Relaxed surfaces of MgMoN2 (P63/mmc)

Miller indices refer to the conventional cell with roughly a = 2.9 Å, c = 10.6 Å. A slab's termination, or an adsorbate's site, needn't be the most stable one. Unless it was free, the lattice is the bulk crystal's, which may come from another functional.

A (10-10) slab (10 Mg, 10 Mo and 20 N atoms), relaxed in r2SCAN:
40
Lattice="2.9084 0 0 0 10.5158 0 0 0 28.0132" pbc="T T F"
Mo 1.454 2.629 7.45
N 0 1.347 8.152
N 0 3.911 8.152
Mg 1.454 5.294 8.976
Mg 1.454 10.479 8.976
N 0 6.573 9.807
N 0 9.201 9.807
Mo 0 2.629 9.858
Mo 1.454 7.887 10.562
N 1.454 1.359 10.68
N 1.454 3.899 10.68
Mg 0 5.275 11.482
Mg 0 10.499 11.482
N 1.454 6.614 12.297
N 1.454 9.159 12.297
Mo 1.454 2.629 12.362
Mo 0 7.887 13.132
N 0 1.34 13.191
N 0 3.917 13.191
Mg 1.454 0 14.007
Mg 1.454 5.258 14.007
N 0 6.598 14.823
N 0 9.175 14.823
Mo 0 2.629 14.882
N 1.454 1.357 15.716
N 1.454 3.901 15.716
Mo 1.454 7.887 15.651
Mg 0 0.017 16.531
Mg 0 5.241 16.531
N 1.454 6.617 17.333
N 1.454 9.157 17.333
Mo 1.454 2.629 17.451
N 0 1.315 18.206
N 0 3.943 18.206
Mo 0 7.887 18.155
Mg 1.454 0.036 19.037
Mg 1.454 5.222 19.037
N 0 6.605 19.861
N 0 9.169 19.861
Mo 1.454 7.887 20.563

A (10-13) slab (24 Mg, 24 Mo and 48 N atoms), relaxed in r2SCAN:
96
Lattice="5.8168 0 0 1.4542 12.9491 0 0 0 26.8526" pbc="T T F"
Mg 5.812 4.283 7.406
N 2.889 1.825 7.827
N 5.796 2.108 7.892
N 2.91 8.447 8.087
N 5.818 8.448 8.166
Mg 1.471 10.132 8.214
Mg 4.363 10.121 8.222
Mo 1.431 6.988 8.287
Mo 4.384 6.989 8.287
N 5.851 11.684 8.327
N 2.895 11.761 8.349
Mo 2.973 0.249 8.595
Mo 5.773 0.371 8.579
N 1.44 4.933 8.728
N 4.371 4.938 8.728
Mg 1.506 2.809 9.191
Mg 4.294 2.838 9.201
N 1.44 0.748 9.989
N 4.371 0.744 10.019
Mo 2.906 5.423 10.155
Mo 5.815 5.436 10.191
N 1.455 6.994 10.264
N 4.36 6.994 10.265
Mg 2.91 8.594 10.341
Mg 5.818 8.602 10.356
N 1.463 10.126 10.44
N 4.359 10.129 10.436
Mo 2.904 11.651 10.541
Mo 5.828 11.634 10.552
N 2.905 3.401 10.757
N 5.813 3.42 10.777
Mg 2.899 1.356 11.402
Mg 5.821 1.373 11.396
N 1.46 12.194 11.979
N 4.363 12.196 11.974
Mo 1.452 3.963 12.218
Mo 4.36 3.963 12.218
N 2.907 5.491 12.285
N 5.814 5.495 12.307
Mg 1.456 7.071 12.409
Mg 4.362 7.072 12.414
N 2.911 8.643 12.506
N 5.818 8.643 12.506
Mo 1.458 10.174 12.575
Mo 4.363 10.177 12.571
N 1.453 1.943 12.853
N 4.36 1.943 12.85
Mg 2.908 12.808 13.429
Mg 5.817 12.811 13.424
N 2.911 10.727 14.002
N 5.818 10.727 13.999
Mo 2.908 2.494 14.282
Mo 5.813 2.496 14.277
N 1.453 4.027 14.346
N 4.36 4.027 14.347
Mg 2.909 5.598 14.438
Mg 5.815 5.599 14.443
N 1.456 7.175 14.546
N 4.364 7.179 14.567
Mo 2.911 8.707 14.635
Mo 5.819 8.707 14.635
N 2.908 0.474 14.878
N 5.811 0.476 14.873
Mg 1.45 11.297 15.456
Mg 4.372 11.314 15.451
N 1.457 9.25 16.075
N 4.366 9.27 16.096
Mo 1.443 1.036 16.3
Mo 4.367 1.019 16.312
N 2.911 2.541 16.417
N 5.808 2.544 16.412
Mg 1.453 4.068 16.497
Mg 4.361 4.076 16.512
N 2.91 5.677 16.588
N 5.816 5.677 16.589
Mo 1.456 7.235 16.662
Mo 4.365 7.248 16.698
N 2.9 11.926 16.834
N 5.831 11.922 16.864
Mg 2.977 9.832 17.652
Mg 5.765 9.861 17.662
N 2.9 7.732 18.125
N 5.831 7.737 18.124
Mo 1.498 12.299 18.274
Mo 4.298 12.422 18.258
N 4.376 0.909 18.504
N 1.42 0.987 18.525
Mg 2.908 2.549 18.631
Mg 5.8 2.538 18.639
Mo 2.887 5.681 18.565
Mo 5.84 5.682 18.566
N 1.453 4.222 18.687
N 4.361 4.224 18.765
N 1.475 10.563 18.961
N 4.382 10.846 19.026
Mg 1.459 8.387 19.447

A (10-14) slab (12 Mg, 12 Mo and 24 N atoms), relaxed in r2SCAN:
48
Lattice="2.9084 0 0 0 14.5632 0 0 0 24.8861" pbc="T T F"
Mo 0 4.542 7.48
N 1.454 6.017 7.485
N 0 2.501 7.627
Mg 0 7.72 7.801
Mg 0 0.369 7.956
N 1.454 9.313 8.137
N 0 12.64 8.15
Mo 0 10.833 8.6
Mo 1.454 2.787 9.118
N 1.454 0.68 9.403
N 0 4.326 9.439
Mg 1.454 5.913 9.699
Mg 1.454 13.119 9.675
N 0 7.421 9.986
N 1.454 11.023 10.075
Mo 1.454 8.918 10.298
Mo 0 1.03 10.934
N 1.454 2.537 11.226
N 0 13.518 11.261
Mg 0 4.108 11.54
Mg 0 11.404 11.572
N 1.454 5.666 11.847
N 0 9.254 11.797
Mo 0 7.176 12.123
Mo 1.454 13.861 12.764
N 0 0.808 13.039
N 1.454 11.783 13.089
Mg 1.454 2.367 13.346
Mg 1.454 9.633 13.314
N 1.454 7.519 13.625
N 0 3.937 13.66
Mo 1.454 5.444 13.952
Mo 0 12.12 14.588
N 0 10.015 14.811
N 1.454 13.616 14.9
Mg 0 0.561 15.187
Mg 0 7.918 15.211
N 1.454 2.148 15.447
N 0 5.794 15.483
Mo 0 3.687 15.769
Mo 1.454 10.204 16.286
N 1.454 8.398 16.736
N 0 11.724 16.749
Mg 1.454 6.105 16.93
Mg 1.454 13.318 17.085
N 1.454 3.973 17.259
N 0 0.457 17.402
Mo 1.454 1.932 17.406

A (10-10) slab (14 Mg, 14 Mo and 28 N atoms), relaxed in r2SCAN with the first 18 atoms held:
56
Lattice="2.9084 0 0 0 10.5158 0 0 0 33.0507" pbc="T T F"
Mg 1.454 0 14.007
Mg 1.454 5.258 14.007
Mo 0 2.629 14.846
N 0 6.597 14.846
N 0 9.177 14.846
N 1.454 1.339 15.686
N 1.454 3.919 15.686
Mo 1.454 7.887 15.686
Mg 0 0 16.525
Mg 0 5.258 16.525
Mo 1.454 2.629 17.365
N 1.454 6.597 17.365
N 1.454 9.177 17.365
N 0 1.339 18.205
N 0 3.919 18.205
Mo 0 7.887 18.205
Mg 1.454 0 19.044
Mg 1.454 5.258 19.044
Mo 1.454 2.629 7.441
N 0 1.345 8.144
N 0 3.913 8.144
Mg 1.454 5.295 8.974
Mg 1.454 10.478 8.974
Mo 0 2.629 9.846
N 0 6.575 9.815
N 0 9.199 9.815
Mo 1.454 7.887 10.574
N 1.454 1.358 10.67
N 1.454 3.9 10.67
Mg 0 5.277 11.482
Mg 0 10.497 11.482
Mo 1.454 2.629 12.343
N 1.454 6.615 12.311
N 1.454 9.159 12.311
N 0 1.34 13.172
N 0 3.918 13.172
Mo 0 7.887 13.152
Mo 0 2.629 19.898
N 0 6.598 19.878
N 0 9.176 19.878
N 1.454 1.357 20.74
N 1.454 3.901 20.74
Mo 1.454 7.887 20.708
Mg 0 0.019 21.569
Mg 0 5.239 21.569
N 1.454 6.616 22.381
N 1.454 9.158 22.381
Mo 1.454 2.629 22.477
N 0 1.317 23.236
N 0 3.941 23.236
Mo 0 7.887 23.205
Mg 1.454 0.037 24.077
Mg 1.454 5.221 24.077
N 0 6.603 24.906
N 0 9.171 24.906
Mo 1.454 7.887 25.609
